Relaxed point defects in CeNdAl2O6 (R32)

Each is one defect in a periodic cell, named by the atoms that it adds and removes. Nearby atoms may have rearranged, and its site needn't be the most stable one. Unless it was free, the lattice is the bulk crystal's, which may come from another functional.

One interstitial H atom (Al8Ce4HNd4O24, net moment 4.6 μB), relaxed in r2SCAN+U with the lattice free:
41
Lattice="5.4368 3.1415 -4.436 5.3161 -3.0638 4.343 -0.0072 -6.1065 -4.3194" pbc="T T T"
O 6.761 -2.219 -6.573
Al 5.37 -2.99 -5.492
O 6.709 -4.027 -4.585
Ce 5.333 -6.073 -4.354
O 4.002 -3.761 -4.38
O 9.388 -3.753 -4.44
Ce 8.076 -1.453 -4.441
O 6.714 0.867 -4.44
O 2.813 -6.17 -4.203
O 5.575 -1.584 -4.219
Al 8.046 -4.543 -3.311
Al 5.449 0.025 -3.274
Al 2.68 -4.557 -3.235
O 7.807 -2.886 -2.407
O 5.107 1.707 -2.449
O 2.486 -2.949 -2.295
O 9.407 -0.721 -2.255
Nd 2.663 -7.615 -2.163
O 6.692 -5.336 -2.201
Nd 5.336 -3.029 -2.206
O 4.057 -0.733 -2.201
Nd 7.936 -7.594 -2.089
O 4.018 -5.127 -2.057
O 9.394 -5.007 -2.065
O 6.747 -0.415 -2.085
Al 7.959 -1.45 -1.239
Al 5.309 -6.081 -1.097
Al 2.673 -1.51 -1.097
O 9.375 -2.467 -0.226
O 6.651 -7.016 -0.105
O 3.993 -2.461 -0.142
O 6.675 -2.265 -0.084
Ce 5.359 -9.075 0.006
Ce 7.976 -4.579 -0.018
O 5.479 -4.68 0.133
O 8.286 -0.155 0.131
H 9.319 -1.633 0.279
Al 5.323 -3.047 1.058
O 5.169 -1.438 2.038
Nd 5.335 -6.105 2.145
O 6.687 -3.601 2.261
